Relaxed structures from a DFT study of Y on Cu's site at the 1/2⟨110⟩ edge dislocation in Cu (Fm-3m)

They can include metastable forms and reference structures, such as a clean host or a free molecule. Learned potentials proposed many of the starting structures, and made any amorphous part.

The defect in the dipole's cell (Cu743Y), relaxed in PBEsol with the first 506 atoms held:
744
Lattice="39.2928 0 0 0.0652 24.6673 2.1821 0 0 8.7284" pbc="T T T"
Cu 5.089 1.185 0.643
Cu 7.713 1.241 0.63
Cu 12.999 1.242 0.629
Cu 15.63 1.194 0.639
Cu 10.354 1.254 0.627
Cu 18.799 7.198 0.646
Cu 23.487 0.863 0.704
Cu 20.872 0.974 0.684
Cu 18.251 1.096 0.66
Cu 4.413 7.314 0.707
Cu 16.393 7.328 0.745
Cu 6.801 7.376 0.841
Cu 14.007 7.36 0.882
Cu 9.194 7.347 0.952
Cu 11.606 7.337 0.968
Cu 11.69 3.262 1.247
Cu 1.09 3.043 1.344
Cu 19.637 3.057 1.338
Cu 3.714 3.163 1.313
Cu 6.355 3.248 1.277
Cu 14.358 3.248 1.267
Cu 17.007 3.177 1.303
Cu 9.016 3.266 1.251
Cu 25.071 9.005 1.345
Cu 27.552 8.967 1.328
Cu 30.038 8.955 1.322
Cu 32.524 8.962 1.328
Cu 35.009 8.998 1.342
Cu 27.433 2.8 1.384
Cu 22.25 2.94 1.364
Cu 24.846 2.852 1.379
Cu 22.6 9.085 1.366
Cu 37.483 9.075 1.36
Cu 0.648 9.191 1.385
Cu 20.147 9.207 1.397
Cu 3.089 9.328 1.43
Cu 17.708 9.346 1.448
Cu 22.742 15.31 1.433
Cu 5.526 9.432 1.498
Cu 15.269 9.433 1.52
Cu 20.303 15.45 1.482
Cu 5.437 15.64 1.531
Cu 15.375 15.643 1.532
Cu 17.848 15.568 1.511
Cu 7.921 15.679 1.546
Cu 12.893 15.679 1.548
Cu 10.399 9.442 1.607
Cu 12.832 9.444 1.587
Cu 7.966 9.455 1.571
Cu 10.407 15.689 1.554
Cu 10.356 5.27 1.825
Cu 13.034 5.269 1.841
Cu 4.961 5.233 1.935
Cu 15.742 5.24 1.909
Cu 7.671 5.276 1.856
Cu 21.044 5.02 2.031
Cu 38.989 5.01 2.039
Cu 2.3 5.124 2.001
Cu 18.425 5.138 1.986
Cu 28.745 4.833 2.072
Cu 31.298 4.831 2.073
Cu 23.625 4.925 2.056
Cu 26.189 4.862 2.068
Cu 33.853 4.858 2.071
Cu 36.414 4.918 2.061
Cu 23.883 11.112 2.106
Cu 26.346 11.054 2.075
Cu 21.429 11.22 2.137
Cu 24.061 17.325 2.143
Cu 1.818 11.341 2.164
Cu 18.982 11.357 2.171
Cu 4.266 11.46 2.203
Cu 6.72 11.522 2.248
Cu 16.533 11.468 2.212
Cu 21.652 17.459 2.234
Cu 24.803 23.457 2.235
Cu 22.181 23.559 2.213
Cu 19.561 23.681 2.189
Cu 3.9 23.779 2.171
Cu 16.947 23.789 2.17
Cu 6.506 23.856 2.16
Cu 9.114 23.892 2.158
Cu 11.727 23.894 2.159
Cu 14.338 23.862 2.16
Cu 9.175 11.532 2.286
Cu 11.625 11.528 2.291
Cu 14.078 11.518 2.26
Cu 19.193 17.585 2.266
Cu 6.636 17.729 2.274
Cu 14.188 17.732 2.275
Cu 16.699 17.677 2.273
Cu 9.154 17.755 2.276
Cu 11.671 17.755 2.277
Cu 3.779 1.138 2.835
Cu 6.399 1.22 2.817
Cu 14.316 1.224 2.814
Cu 16.941 1.15 2.831
Cu 9.031 1.251 2.81
Cu 11.678 1.251 2.809
Cu 24.998 6.94 2.784
Cu 27.512 6.899 2.781
Cu 30.03 6.886 2.78
Cu 32.547 6.896 2.782
Cu 35.064 6.934 2.784
Cu 22.495 7.017 2.787
Cu 37.572 7.008 2.784
Cu 0.765 7.115 2.794
Cu 20.02 7.13 2.805
Cu 3.209 7.248 2.841
Cu 25.143 13.148 2.826
Cu 24.791 0.82 2.893
Cu 22.18 0.915 2.877
Cu 19.562 1.036 2.854
Cu 17.591 7.269 2.869
Cu 22.69 13.235 2.871
Cu 20.244 13.369 2.907
Cu 3.01 13.484 2.937
Cu 17.794 13.494 2.938
Cu 5.608 7.36 2.953
Cu 15.2 7.36 2.996
Cu 5.47 13.57 2.965
Cu 7.936 13.607 2.993
Cu 10.403 13.612 3.007
Cu 12.869 13.604 2.997
Cu 15.334 13.572 2.97
Cu 20.692 19.578 3.042
Cu 18.099 19.684 3.009
Cu 5.306 19.753 2.991
Cu 7.864 19.8 2.985
Cu 10.417 19.815 2.985
Cu 12.971 19.803 2.987
Cu 15.529 19.76 2.993
Cu 12.81 7.347 3.118
Cu 7.995 7.365 3.088
Cu 23.334 19.458 3.099
Cu 10.399 7.336 3.155
Cu 7.683 3.263 3.444
Cu 10.353 3.264 3.428
Cu 13.026 3.259 3.437
Cu 20.946 2.996 3.534
Cu 2.4 3.104 3.512
Cu 18.324 3.12 3.504
Cu 5.032 3.214 3.477
Cu 15.685 3.222 3.467
Cu 23.833 9.04 3.537
Cu 26.311 8.982 3.518
Cu 28.795 8.958 3.506
Cu 31.281 8.956 3.506
Cu 33.767 8.975 3.517
Cu 36.248 9.031 3.533
Cu 26.14 2.821 3.565
Cu 23.549 2.892 3.555
Cu 21.371 9.142 3.562
Cu 38.715 9.129 3.553
Cu 1.87 9.259 3.587
Cu 18.926 9.278 3.602
Cu 4.307 9.389 3.643
Cu 23.96 15.253 3.582
Cu 21.523 15.38 3.643
Cu 14.05 9.445 3.74
Cu 16.489 9.4 3.664
Cu 6.747 9.452 3.719
Cu 19.077 15.513 3.68
Cu 4.199 15.605 3.705
Cu 16.613 15.611 3.704
Cu 6.678 15.664 3.721
Cu 9.164 15.687 3.733
Cu 11.65 15.686 3.735
Cu 14.135 15.665 3.723
Cu 22.108 21.536 3.732
Cu 19.487 21.659 3.703
Cu 6.545 21.821 3.673
Cu 14.296 21.827 3.674
Cu 16.885 21.76 3.683
Cu 9.128 21.856 3.671
Cu 11.711 21.858 3.672
Cu 9.183 9.448 3.778
Cu 11.615 9.441 3.786
Cu 9.018 5.274 4.016
Cu 11.693 5.269 4.009
Cu 17.093 5.196 4.133
Cu 6.315 5.265 4.074
Cu 14.385 5.262 4.051
Cu 24.909 4.889 4.246
Cu 35.132 4.884 4.25
Cu 22.338 4.968 4.228
Cu 37.699 4.961 4.234
Cu 0.993 5.065 4.204
Cu 19.741 5.077 4.194
Cu 3.622 5.183 4.154
Cu 27.579 11.041 4.244
Cu 27.468 4.844 4.253
Cu 30.021 4.828 4.255
Cu 32.575 4.841 4.255
Cu 25.114 11.077 4.273
Cu 22.654 11.16 4.304
Cu 20.205 11.288 4.336
Cu 5.203 23.822 4.347
Cu 15.642 23.831 4.346
Cu 7.809 23.879 4.34
Cu 10.42 23.897 4.341
Cu 13.033 23.882 4.341
Cu 3.041 11.406 4.365
Cu 17.758 11.419 4.373
Cu 5.492 11.499 4.407
Cu 15.305 11.501 4.418
Cu 22.862 17.388 4.38
Cu 20.428 17.526 4.438
Cu 23.492 23.503 4.407
Cu 20.87 23.62 4.383
Cu 18.253 23.739 4.361
Cu 7.948 11.531 4.452
Cu 10.4 11.53 4.475
Cu 12.851 11.526 4.461
Cu 17.949 17.636 4.453
Cu 5.379 17.704 4.455
Cu 7.895 17.745 4.457
Cu 12.93 17.747 4.459
Cu 15.445 17.709 4.456
Cu 10.413 17.758 4.459
Cu 20.872 0.974 5.048
Cu 18.251 1.096 5.024
Cu 5.089 1.185 5.007
Cu 7.713 1.241 4.994
Cu 12.999 1.242 4.993
Cu 15.63 1.194 5.003
Cu 10.354 1.254 4.991
Cu 26.254 6.915 4.964
Cu 28.771 6.889 4.962
Cu 31.288 6.888 4.963
Cu 33.806 6.911 4.966
Cu 23.744 6.974 4.967
Cu 36.32 6.966 4.966
Cu 21.253 7.069 4.975
Cu 38.819 7.058 4.969
Cu 1.993 7.179 4.992
Cu 18.799 7.198 5.011
Cu 23.916 13.183 5.031
Cu 23.487 0.863 5.068
Cu 4.413 7.314 5.071
Cu 16.393 7.328 5.109
Cu 21.467 13.3 5.072
Cu 19.02 13.436 5.105
Cu 4.239 13.533 5.133
Cu 16.565 13.54 5.136
Cu 6.801 7.376 5.206
Cu 14.007 7.36 5.246
Cu 6.703 13.594 5.162
Cu 9.17 13.612 5.185
Cu 11.636 13.61 5.187
Cu 14.101 13.593 5.167
Cu 22.005 19.517 5.248
Cu 19.391 19.634 5.205
Cu 16.812 19.727 5.182
Cu 6.586 19.781 5.169
Cu 9.141 19.811 5.166
Cu 11.694 19.812 5.167
Cu 14.249 19.785 5.171
Cu 9.194 7.347 5.316
Cu 11.606 7.337 5.332
Cu 6.355 3.248 5.641
Cu 14.358 3.248 5.632
Cu 9.016 3.266 5.615
Cu 11.69 3.262 5.612
Cu 27.433 2.8 5.749
Cu 22.25 2.94 5.728
Cu 24.846 2.852 5.743
Cu 1.09 3.043 5.708
Cu 19.637 3.057 5.702
Cu 3.714 3.163 5.677
Cu 17.007 3.177 5.668
Cu 25.071 9.005 5.709
Cu 27.552 8.967 5.693
Cu 30.038 8.955 5.686
Cu 32.524 8.962 5.692
Cu 35.009 8.998 5.707
Cu 22.6 9.085 5.73
Cu 37.483 9.075 5.724
Cu 0.648 9.191 5.75
Cu 20.147 9.207 5.761
Cu 3.089 9.328 5.794
Cu 17.708 9.346 5.812
Cu 22.742 15.31 5.798
Cu 20.303 15.45 5.846
Cu 5.526 9.432 5.862
Cu 15.269 9.433 5.884
Cu 7.966 9.455 5.936
Cu 5.437 15.64 5.896
Cu 15.375 15.643 5.896
Cu 17.848 15.568 5.875
Cu 7.921 15.679 5.91
Cu 10.407 15.689 5.918
Cu 12.893 15.679 5.912
Cu 23.424 21.477 5.933
Cu 20.795 21.598 5.898
Cu 18.184 21.713 5.874
Cu 5.251 21.791 5.859
Cu 7.837 21.843 5.854
Cu 13.003 21.847 5.855
Cu 15.589 21.798 5.86
Cu 10.42 21.861 5.854
Cu 10.399 9.442 5.971
Cu 12.832 9.444 5.951
Cu 7.671 5.276 6.22
Cu 10.356 5.27 6.189
Cu 13.034 5.268 6.205
Cu 18.425 5.138 6.35
Cu 4.961 5.233 6.299
Cu 15.742 5.24 6.273
Cu 28.745 4.833 6.436
Cu 31.298 4.831 6.437
Cu 23.625 4.925 6.421
Cu 26.189 4.862 6.432
Cu 33.853 4.858 6.435
Cu 36.414 4.918 6.425
Cu 21.044 5.02 6.395
Cu 38.989 5.01 6.403
Cu 2.3 5.124 6.365
Cu 26.346 11.054 6.439
Cu 23.883 11.112 6.471
Cu 21.429 11.22 6.501
Cu 1.818 11.341 6.528
Cu 18.982 11.357 6.535
Cu 24.061 17.325 6.507
Cu 3.9 23.779 6.536
Cu 16.947 23.789 6.534
Cu 6.506 23.856 6.524
Cu 9.114 23.892 6.523
Cu 11.727 23.894 6.523
Cu 14.338 23.862 6.525
Cu 4.266 11.46 6.567
Cu 6.72 11.522 6.612
Cu 9.175 11.532 6.65
Cu 14.078 11.518 6.624
Cu 16.533 11.468 6.577
Cu 21.652 17.459 6.599
Cu 19.193 17.585 6.631
Cu 6.636 17.729 6.638
Cu 14.188 17.732 6.639
Cu 16.699 17.677 6.637
Cu 9.154 17.755 6.641
Cu 11.671 17.755 6.642
Cu 24.803 23.457 6.599
Cu 22.181 23.559 6.577
Cu 19.561 23.681 6.553
Cu 11.625 11.528 6.655
Cu 24.998 6.94 7.148
Cu 27.512 6.899 7.145
Cu 30.03 6.886 7.144
Cu 32.547 6.896 7.146
Cu 35.064 6.934 7.148
Cu 37.572 7.008 7.148
Cu 22.18 0.915 7.241
Cu 19.562 1.036 7.218
Cu 3.779 1.138 7.199
Cu 6.399 1.22 7.181
Cu 14.316 1.224 7.178
Cu 16.941 1.15 7.195
Cu 9.031 1.251 7.173
Cu 11.678 1.251 7.173
Cu 22.495 7.017 7.151
Cu 0.765 7.115 7.157
Cu 20.02 7.13 7.168
Cu 3.209 7.248 7.204
Cu 17.591 7.269 7.233
Cu 25.143 13.148 7.19
Cu 22.69 13.235 7.235
Cu 24.791 0.82 7.256
Cu 5.608 7.36 7.316
Cu 20.244 13.369 7.271
Cu 3.01 13.484 7.302
Cu 17.794 13.494 7.303
Cu 5.47 13.57 7.33
Cu 15.334 13.572 7.334
Cu 7.864 19.8 7.349
Cu 10.417 19.815 7.349
Cu 15.2 7.36 7.36
Cu 7.936 13.607 7.357
Cu 10.403 13.612 7.371
Cu 12.869 13.604 7.362
Cu 20.692 19.578 7.406
Cu 18.099 19.684 7.374
Cu 5.306 19.753 7.355
Cu 12.971 19.803 7.351
Cu 15.529 19.76 7.357
Cu 10.399 7.336 7.519
Cu 12.809 7.347 7.482
Cu 7.995 7.365 7.452
Cu 23.334 19.458 7.463
Cu 5.032 3.214 7.841
Cu 15.685 3.222 7.83
Cu 7.683 3.263 7.808
Cu 10.353 3.264 7.792
Cu 13.026 3.259 7.801
Cu 26.14 2.821 7.929
Cu 23.549 2.892 7.919
Cu 20.946 2.996 7.898
Cu 2.4 3.104 7.875
Cu 18.324 3.12 7.868
Cu 23.833 9.04 7.901
Cu 26.311 8.982 7.882
Cu 28.795 8.958 7.869
Cu 31.281 8.956 7.869
Cu 33.767 8.975 7.881
Cu 36.248 9.031 7.896
Cu 21.371 9.142 7.926
Cu 38.715 9.129 7.917
Cu 23.96 15.253 7.947
Cu 1.87 9.259 7.951
Cu 18.926 9.278 7.965
Cu 4.307 9.389 8.007
Cu 16.489 9.4 8.028
Cu 21.523 15.379 8.007
Cu 19.077 15.513 8.045
Cu 6.545 21.821 8.037
Cu 14.296 21.827 8.038
Cu 16.885 21.76 8.048
Cu 9.128 21.856 8.036
Cu 11.711 21.858 8.036
Cu 9.183 9.448 8.142
Cu 14.05 9.445 8.104
Cu 6.747 9.452 8.083
Cu 4.199 15.605 8.07
Cu 16.613 15.611 8.069
Cu 6.678 15.664 8.086
Cu 9.164 15.687 8.098
Cu 11.65 15.686 8.099
Cu 14.135 15.665 8.088
Cu 22.108 21.536 8.097
Cu 19.487 21.659 8.067
Cu 11.615 9.441 8.15
Cu 6.315 5.265 8.438
Cu 9.018 5.274 8.38
Cu 11.693 5.269 8.373
Cu 14.385 5.262 8.414
Cu 3.622 5.183 8.518
Cu 17.093 5.196 8.497
Cu 27.468 4.844 8.616
Cu 30.021 4.828 8.618
Cu 32.575 4.841 8.619
Cu 24.909 4.889 8.609
Cu 35.132 4.884 8.613
Cu 22.338 4.968 8.592
Cu 37.699 4.961 8.597
Cu 0.993 5.065 8.568
Cu 19.741 5.077 8.558
Cu 27.579 11.041 8.608
Cu 25.114 11.077 8.637
Cu 22.654 11.16 8.668
Cu 20.205 11.288 8.699
Cu 3.041 11.406 8.729
Cu 17.758 11.419 8.737
Cu 22.862 17.388 8.744
Cu 20.87 23.62 8.748
Cu 18.253 23.739 8.725
Cu 5.203 23.822 8.711
Cu 15.642 23.831 8.711
Cu 7.809 23.879 8.705
Cu 10.42 23.897 8.706
Cu 13.033 23.882 8.706
Cu 5.492 11.499 8.771
Cu 7.948 11.531 8.816
Cu 10.4 11.53 8.839
Cu 12.851 11.526 8.825
Cu 15.305 11.501 8.782
Cu 20.428 17.526 8.803
Cu 17.949 17.636 8.818
Cu 5.379 17.704 8.82
Cu 7.895 17.745 8.822
Cu 12.93 17.747 8.823
Cu 15.445 17.709 8.821
Cu 10.413 17.758 8.824
Cu 23.492 23.503 8.771
Cu 26.254 6.915 9.328
Cu 28.771 6.889 9.326
Cu 31.288 6.888 9.327
Cu 33.806 6.911 9.329
Cu 23.744 6.974 9.331
Cu 36.32 6.966 9.33
Cu 21.253 7.069 9.338
Cu 38.819 7.058 9.332
Cu 1.993 7.179 9.356
Cu 23.916 13.183 9.396
Cu 21.467 13.3 9.436
Cu 19.02 13.436 9.47
Cu 4.239 13.533 9.498
Cu 16.565 13.54 9.501
Cu 6.703 13.594 9.527
Cu 9.17 13.612 9.549
Cu 14.101 13.593 9.532
Cu 16.812 19.727 9.546
Cu 6.586 19.781 9.534
Cu 9.141 19.811 9.531
Cu 11.694 19.812 9.532
Cu 14.249 19.785 9.536
Cu 11.636 13.61 9.552
Cu 22.005 19.517 9.613
Cu 19.391 19.634 9.57
Cu 18.184 21.713 10.239
Cu 5.251 21.791 10.224
Cu 7.837 21.843 10.218
Cu 13.003 21.847 10.22
Cu 15.589 21.798 10.224
Cu 10.42 21.861 10.219
Cu 23.424 21.477 10.297
Cu 20.795 21.598 10.263
Cu 28.708 0.75 0.704
Cu 26.093 0.79 0.714
Cu 31.313 0.756 0.698
Cu 33.924 0.789 0.69
Cu 36.536 0.871 0.684
Cu 39.147 0.97 0.675
Cu 2.473 1.086 0.663
Cu 30.015 2.787 1.378
Cu 32.598 2.799 1.375
Cu 35.181 2.85 1.369
Cu 37.776 2.938 1.359
Cu 25.177 15.214 1.365
Cu 34.935 15.153 1.383
Cu 37.369 15.298 1.447
Cu 0.51 15.442 1.488
Cu 2.965 15.557 1.513
Cu 28.842 17.293 1.934
Cu 31.26 17.316 1.931
Cu 33.613 17.085 1.994
Cu 26.445 17.274 2.022
Cu 28.809 11.03 2.054
Cu 31.275 11.021 2.057
Cu 33.745 11.032 2.081
Cu 36.213 11.093 2.107
Cu 38.668 11.206 2.131
Cu 36.025 17.315 2.18
Cu 38.461 17.456 2.245
Cu 27.42 23.409 2.245
Cu 30.077 23.376 2.221
Cu 32.708 23.406 2.216
Cu 35.352 23.475 2.193
Cu 37.971 23.559 2.19
Cu 1.3 23.678 2.186
Cu 1.638 17.572 2.264
Cu 4.13 17.665 2.269
Cu 27.596 13.115 2.784
Cu 30.044 13.104 2.765
Cu 32.495 13.083 2.793
Cu 34.958 13.107 2.84
Cu 27.391 0.775 2.897
Cu 29.982 0.784 2.901
Cu 32.624 0.763 2.873
Cu 35.226 0.82 2.867
Cu 37.862 0.942 2.875
Cu 1.168 1.032 2.856
Cu 37.414 13.215 2.872
Cu 0.562 13.36 2.908
Cu 36.967 19.47 3.038
Cu 0.235 19.571 3.015
Cu 2.77 19.673 2.998
Cu 25.998 19.383 3.171
Cu 28.64 19.369 3.221
Y 34.096 19.394 3.187
Cu 31.249 19.378 3.26
Cu 36.474 2.89 3.546
Cu 39.083 2.998 3.538
Cu 33.695 15.129 3.536
Cu 26.397 15.195 3.512
Cu 28.831 15.192 3.462
Cu 31.259 15.179 3.461
Cu 28.717 2.802 3.569
Cu 31.311 2.789 3.56
Cu 33.889 2.823 3.553
Cu 36.155 15.204 3.597
Cu 38.58 15.379 3.652
Cu 1.735 15.502 3.685
Cu 38.106 21.558 3.714
Cu 1.389 21.658 3.698
Cu 3.967 21.754 3.684
Cu 24.733 21.434 3.771
Cu 27.365 21.393 3.8
Cu 29.991 21.403 3.806
Cu 32.555 21.497 3.846
Cu 35.566 21.548 3.763
Cu 30.041 17.292 4.102
Cu 30.044 11.029 4.234
Cu 32.445 17.244 4.171
Cu 27.639 17.279 4.15
Cu 32.51 11.024 4.251
Cu 34.979 11.054 4.278
Cu 37.441 11.146 4.301
Cu 0.597 11.274 4.329
Cu 25.255 17.286 4.266
Cu 34.876 17.121 4.354
Cu 37.243 17.403 4.403
Cu 0.399 17.518 4.44
Cu 26.105 23.432 4.425
Cu 28.721 23.414 4.428
Cu 34.034 23.417 4.374
Cu 31.31 23.466 4.437
Cu 36.721 23.572 4.402
Cu 39.299 23.631 4.377
Cu 2.605 23.734 4.362
Cu 2.881 17.624 4.45
Cu 33.925 0.786 5.039
Cu 36.529 0.858 5.043
Cu 39.153 0.974 5.048
Cu 2.476 1.088 5.03
Cu 26.368 13.124 4.985
Cu 28.821 13.108 4.952
Cu 31.273 13.104 4.957
Cu 33.727 13.093 5.003
Cu 36.186 13.157 5.042
Cu 31.325 0.742 5.058
Cu 26.088 0.793 5.081
Cu 28.693 0.763 5.082
Cu 38.632 13.292 5.073
Cu 1.784 13.425 5.106
Cu 38.237 19.523 5.204
Cu 1.491 19.627 5.193
Cu 4.038 19.717 5.176
Cu 24.662 19.411 5.316
Cu 27.339 19.371 5.392
Cu 29.957 19.37 5.416
Cu 35.69 19.378 5.353
Cu 32.546 19.366 5.522
Cu 30.045 15.19 5.636
Cu 30.02 2.781 5.743
Cu 32.6 2.794 5.74
Cu 35.18 2.845 5.734
Cu 37.773 2.934 5.722
Cu 25.177 15.213 5.729
Cu 27.613 15.188 5.662
Cu 32.481 15.168 5.684
Cu 34.924 15.143 5.787
Cu 37.357 15.307 5.81
Cu 34.099 21.326 5.848
Cu 0.505 15.445 5.852
Cu 2.964 15.557 5.877
Cu 36.797 21.497 5.916
Cu 0.097 21.61 5.894
Cu 2.678 21.709 5.874
Cu 26.049 21.403 5.971
Cu 28.681 21.395 5.998
Cu 31.301 21.404 6.004
Cu 28.83 17.288 6.298
Cu 31.234 17.281 6.3
Cu 28.809 11.029 6.417
Cu 31.277 11.026 6.42
Cu 33.745 11.036 6.446
Cu 26.443 17.272 6.387
Cu 33.638 17.263 6.389
Cu 36.212 11.095 6.471
Cu 38.666 11.209 6.496
Cu 32.721 23.375 6.548
Cu 35.345 23.441 6.54
Cu 36.036 17.302 6.571
Cu 38.463 17.46 6.61
Cu 1.637 17.574 6.629
Cu 4.13 17.666 6.635
Cu 27.409 23.417 6.616
Cu 30.033 23.412 6.618
Cu 37.992 23.572 6.57
Cu 1.306 23.683 6.556
Cu 27.594 13.113 7.147
Cu 30.043 13.101 7.129
Cu 30.02 0.737 7.244
Cu 32.623 0.757 7.24
Cu 35.227 0.818 7.231
Cu 37.834 0.91 7.224
Cu 1.164 1.029 7.22
Cu 32.499 13.096 7.16
Cu 34.958 13.111 7.216
Cu 37.409 13.226 7.239
Cu 27.396 0.769 7.263
Cu 0.561 13.361 7.271
Cu 36.957 19.453 7.426
Cu 0.207 19.576 7.384
Cu 2.763 19.675 7.365
Cu 26.006 19.382 7.54
Cu 34.18 19.366 7.466
Cu 28.67 19.371 7.598
Cu 31.252 19.357 7.611
Cu 28.825 15.188 7.824
Cu 31.252 15.172 7.827
Cu 28.728 2.784 7.926
Cu 31.309 2.784 7.922
Cu 33.889 2.82 7.919
Cu 36.476 2.888 7.91
Cu 39.075 2.986 7.897
Cu 26.395 15.194 7.876
Cu 33.699 15.173 7.902
Cu 36.143 15.239 7.977
Cu 38.578 15.379 8.016
Cu 1.733 15.504 8.047
Cu 35.432 21.426 8.044
Cu 3.967 21.754 8.048
Cu 32.743 21.347 8.06
Cu 24.733 21.433 8.135
Cu 38.076 21.548 8.086
Cu 1.385 21.66 8.066
Cu 27.367 21.392 8.169
Cu 30.023 21.39 8.19
Cu 32.431 17.235 8.494
Cu 27.634 17.278 8.517
Cu 30.031 17.288 8.47
Cu 30.039 11.019 8.596
Cu 32.51 11.022 8.614
Cu 34.981 11.053 8.644
Cu 25.252 17.285 8.631
Cu 37.443 11.145 8.664
Cu 0.598 11.273 8.692
Cu 34.821 17.276 8.668
Cu 34.03 23.444 8.702
Cu 36.654 23.501 8.733
Cu 39.287 23.622 8.743
Cu 2.604 23.733 8.728
Cu 37.238 17.388 8.775
Cu 0.398 17.517 8.805
Cu 2.88 17.623 8.814
Cu 26.104 23.431 8.792
Cu 28.733 23.401 8.797
Cu 31.41 23.37 8.759
Cu 26.368 13.125 9.35
Cu 28.817 13.11 9.317
Cu 31.258 13.079 9.315
Cu 33.728 13.091 9.361
Cu 36.192 13.157 9.404
Cu 38.637 13.287 9.435
Cu 1.785 13.425 9.469
Cu 35.62 19.411 9.528
Cu 4.037 19.716 9.54
Cu 32.716 19.344 9.585
Cu 38.218 19.515 9.586
Cu 1.485 19.625 9.55
Cu 24.662 19.41 9.68
Cu 27.345 19.371 9.749
Cu 30.004 19.369 9.797
Cu 32.449 15.107 10.022
Cu 27.612 15.191 10.029
Cu 30.04 15.198 10.002
Cu 34.086 21.47 10.177
Cu 2.675 21.706 10.237
Cu 31.433 21.339 10.331
Cu 26.05 21.401 10.334
Cu 36.735 21.478 10.261
Cu 0.082 21.601 10.251
Cu 28.7 21.382 10.352
